Relaxed surfaces of TeMnAg2O6 (P-31c)

Miller indices refer to the conventional cell with roughly a = 5.1 Å, c = 11.1 Å. A slab's termination, or an adsorbate's site, needn't be the most stable one. Unless it was free, the lattice is the bulk crystal's, which may come from another functional.

A (0001) slab (4 Ag, 2 Mn, 12 O and 2 Te atoms), relaxed in r2SCAN:
20
Lattice="5.1157 0 0 -2.5579 4.4304 0 0 0 24.8295" pbc="T T F"
Ag 2.558 1.477 7.549
O -0.543 1.492 8.517
O 1.537 3.215 8.517
O -0.995 4.154 8.517
Te 0 0 9.628
Mn 0 2.954 9.579
O 0.631 1.509 10.674
O -1.567 3.13 10.674
O 0.936 4.222 10.674
Ag 2.558 1.477 12.061
Ag 0 2.954 12.77
O 1.622 0.208 14.156
O 4.124 1.3 14.156
O 1.927 2.922 14.156
Te 0 0 15.202
Mn 2.558 1.477 15.251
O 3.553 0.276 16.312
O 1.02 1.216 16.312
O 3.101 2.939 16.312
Ag 0 2.954 17.281

A (0001) slab with CO added as an adsorbate (4 Ag, 1 C, 2 Mn, 13 O and 2 Te atoms), relaxed in r2SCAN with the first 14 atoms held:
22
Lattice="5.1157 0 0 -2.5579 4.4304 0 0 0 24.8295" pbc="T T F"
Ag 2.558 1.477 6.299
O -0.543 1.492 7.267
O 1.537 3.215 7.267
O -0.995 4.154 7.267
Mn 0 2.954 8.329
Te 0 0 8.378
O 0.631 1.509 9.424
O -1.567 3.13 9.424
O 0.936 4.222 9.424
Ag 2.558 1.477 10.811
Ag 0 2.954 11.52
O 1.622 0.208 12.906
O 4.124 1.3 12.906
O 1.927 2.922 12.906
Te 0 0 13.954
Mn 2.557 1.477 13.993
O 3.513 0.199 15.028
O 0.973 1.288 15.028
O 3.186 2.944 15.029
Ag -0.001 2.958 16.274
C 0.009 2.926 18.256
O 0.021 2.883 19.389

A (0001) slab (4 Ag, 2 Mn, 12 O and 2 Te atoms), relaxed in HSE06+D4 with the first 14 atoms held:
20
Lattice="5.1157 0 0 -2.5579 4.4304 0 0 0 24.8295" pbc="T T F"
Ag 2.558 1.477 6.299
O -0.543 1.492 7.267
O 1.537 3.215 7.267
O -0.995 4.154 7.267
Mn 0 2.954 8.329
Te 0 0 8.378
O 0.631 1.509 9.424
O -1.567 3.13 9.424
O 0.936 4.222 9.424
Ag 2.558 1.477 10.811
Ag 0 2.954 11.52
O 1.622 0.208 12.906
O 4.124 1.3 12.906
O 1.927 2.922 12.906
Te 0 0 13.93
Mn 2.558 1.477 13.984
O 3.556 0.272 15.024
O 1.015 1.215 15.024
O 3.103 2.943 15.024
Ag 0 2.954 16.029

A (0001) slab with CO added as an adsorbate (4 Ag, 1 C, 2 Mn, 13 O and 2 Te atoms), relaxed in HSE06+D4 with the first 14 atoms held:
22
Lattice="5.1157 0 0 -2.5579 4.4304 0 0 0 24.8295" pbc="T T F"
Ag 2.558 1.477 6.299
O -0.543 1.492 7.267
O 1.537 3.215 7.267
O -0.995 4.154 7.267
Mn 0 2.954 8.329
Te 0 0 8.378
O 0.631 1.509 9.424
O -1.567 3.13 9.424
O 0.936 4.222 9.424
Ag 2.558 1.477 10.811
Ag 0 2.954 11.52
O 1.622 0.208 12.906
O 4.124 1.3 12.906
O 1.927 2.922 12.906
Te 0 0 13.93
Mn 2.558 1.477 13.977
O 3.525 0.211 14.996
O 0.978 1.272 14.996
O 3.171 2.947 14.997
Ag 0.002 2.954 16.217
C 0.024 2.961 18.223
O 0.04 2.968 19.349
